Relaxed structures: Sr6TiO8

In Sr6TiO8, one Sr atom in 12 was replaced by K, Sc or Ba. All runs used one cell of 30 atoms, in which the atoms and the lattice relaxed.

Sr6TiO8 (Fm-3m), relaxed in PBEsol (our DFT code):
{"group": "Fm-3m", "cell": {"a": 9.954}, "sites": [["O", "8c", 0.25, 0.25, 0.25], ["O", "24e", 0, 0, 0.2038], ["Sr", "24d", 0, 0.25, 0.25], ["Ti", "4a", 0, 0, 0]]}

Sr6TiO8 (Fm-3m), relaxed in SG4 (VASP):
{"group": "Fm-3m", "cell": {"a": 9.985}, "sites": [["O", "8c", 0.25, 0.25, 0.25], ["O", "24e", 0, 0, 0.2037], ["Sr", "24d", 0, 0.25, 0.25], ["Ti", "4a", 0, 0, 0]]}

K substituting for Sr in Sr6TiO8 (Fm-3m), 1 in 12, spin-polarized, relaxed in PBEsol (our DFT code):
{"group": "Pmmm", "cell": {"a": 7.03, "b": 7.099, "c": 9.967}, "sites": [["K", "1e", 0, 0.5, 0], ["O", "2q", 0, 0, 0.2046], ["O", "2r", 0, 0.5, 0.2599], ["O", "2s", 0.5, 0, 0.2507], ["O", "2t", 0.5, 0.5, 0.2954], ["O", "4y", 0.2069, 0.1921, 0], ["O", "4z", 0.2984, 0.2974, 0.5], ["Sr", "8A", 0.248, 0.2525, 0.2484], ["Sr", "1b", 0.5, 0, 0], ["Sr", "1d", 0.5, 0, 0.5], ["Sr", "1g", 0, 0.5, 0.5], ["Ti", "1a", 0, 0, 0], ["Ti", "1h", 0.5, 0.5, 0.5]]}

K substituting for Sr in Sr6TiO8 (Fm-3m), 1 in 12, spin-polarized, relaxed in r2SCAN (our DFT code):
{"group": "Pmmm", "cell": {"a": 7.088, "b": 7.139, "c": 10.051}, "sites": [["K", "1e", 0, 0.5, 0], ["O", "2q", 0, 0, 0.2028], ["O", "2r", 0, 0.5, 0.2596], ["O", "2s", 0.5, 0, 0.2502], ["O", "2t", 0.5, 0.5, 0.2963], ["O", "4y", 0.2065, 0.1909, 0], ["O", "4z", 0.299, 0.2978, 0.5], ["Sr", "8A", 0.248, 0.2526, 0.2495], ["Sr", "1b", 0.5, 0, 0], ["Sr", "1d", 0.5, 0, 0.5], ["Sr", "1g", 0, 0.5, 0.5], ["Ti", "1a", 0, 0, 0], ["Ti", "1h", 0.5, 0.5, 0.5]]}

Sc substituting for Sr in Sr6TiO8 (Fm-3m), 1 in 12, spin-polarized, relaxed in PBEsol (our DFT code):
30
Lattice="0 4.9658 -4.9657 0 4.9529 4.9528 9.8614 0 0" pbc="T T T"
O 1.967 4.973 -4.954
O 7.865 4.973 -4.954
Ti 9.846 5.05 -4.878
O 9.846 4.914 -2.959
O 2.425 2.498 -2.463
O 7.406 2.498 -2.463
Sr 4.916 7.417 -2.51
Sr 4.916 2.524 -2.437
Sr 2.373 4.99 -2.441
Sr 7.459 4.99 -2.441
O 2.091 7.48 -2.447
O 7.74 7.48 -2.447
Sc 9.846 7.724 -2.203
O 4.916 4.994 -2.036
O 9.846 7.727 -0.207
O 9.846 2.002 -0.047
Sr 2.373 2.52 0.029
Sr 7.459 2.52 0.029
O 4.916 2.925 0.033
O 2.889 4.972 0.011
Ti 4.916 4.961 0.001
O 6.942 4.972 0.011
O 4.916 7.013 -0.031
Sr 2.488 7.45 0.013
Sr 7.344 7.45 0.013
O 4.916 4.93 2.052
Sr 9.846 7.327 2.366
Sr 2.487 4.974 2.489
Sr 7.344 4.974 2.489
O 9.846 4.753 2.766

Ba substituting for Sr in Sr6TiO8 (Fm-3m), 1 in 12, relaxed in PBEsol (our DFT code):
{"group": "Pmmm", "cell": {"a": 7.027, "b": 7.117, "c": 10.026}, "sites": [["Ba", "1e", 0, 0.5, 0], ["O", "2q", 0, 0, 0.2047], ["O", "2r", 0, 0.5, 0.2579], ["O", "2s", 0.5, 0, 0.2521], ["O", "2t", 0.5, 0.5, 0.2968], ["O", "4y", 0.2062, 0.197, 0], ["O", "4z", 0.2974, 0.2966, 0.5], ["Sr", "8A", 0.2503, 0.2489, 0.252], ["Sr", "1b", 0.5, 0, 0], ["Sr", "1d", 0.5, 0, 0.5], ["Sr", "1g", 0, 0.5, 0.5], ["Ti", "1a", 0, 0, 0], ["Ti", "1h", 0.5, 0.5, 0.5]]}

Ba substituting for Sr in Sr6TiO8 (Fm-3m), 1 in 12, relaxed in SG4 (VASP):
{"group": "Pmmm", "cell": {"a": 7.049, "b": 7.134, "c": 10.052}, "sites": [["Ba", "1e", 0, 0.5, 0], ["O", "2q", 0, 0, 0.2046], ["O", "2r", 0, 0.5, 0.2575], ["O", "2s", 0.5, 0, 0.2519], ["O", "2t", 0.5, 0.5, 0.2968], ["O", "4y", 0.2058, 0.1973, 0], ["O", "4z", 0.2975, 0.2967, 0.5], ["Sr", "8A", 0.2503, 0.249, 0.2519], ["Sr", "1b", 0.5, 0, 0], ["Sr", "1d", 0.5, 0, 0.5], ["Sr", "1g", 0, 0.5, 0.5], ["Ti", "1a", 0, 0, 0], ["Ti", "1h", 0.5, 0.5, 0.5]]}

Ba substituting for Sr in Sr6TiO8 (Fm-3m), 1 in 12, relaxed in r2SCAN (our DFT code):
{"group": "Pmmm", "cell": {"a": 7.077, "b": 7.171, "c": 10.097}, "sites": [["Ba", "1e", 0, 0.5, 0], ["O", "2q", 0, 0, 0.204], ["O", "2r", 0, 0.5, 0.2582], ["O", "2s", 0.5, 0, 0.2522], ["O", "2t", 0.5, 0.5, 0.2974], ["O", "4y", 0.2055, 0.1959, 0], ["O", "4z", 0.2982, 0.2975, 0.5], ["Sr", "8A", 0.2504, 0.2489, 0.252], ["Sr", "1b", 0.5, 0, 0], ["Sr", "1d", 0.5, 0, 0.5], ["Sr", "1g", 0, 0.5, 0.5], ["Ti", "1a", 0, 0, 0], ["Ti", "1h", 0.5, 0.5, 0.5]]}
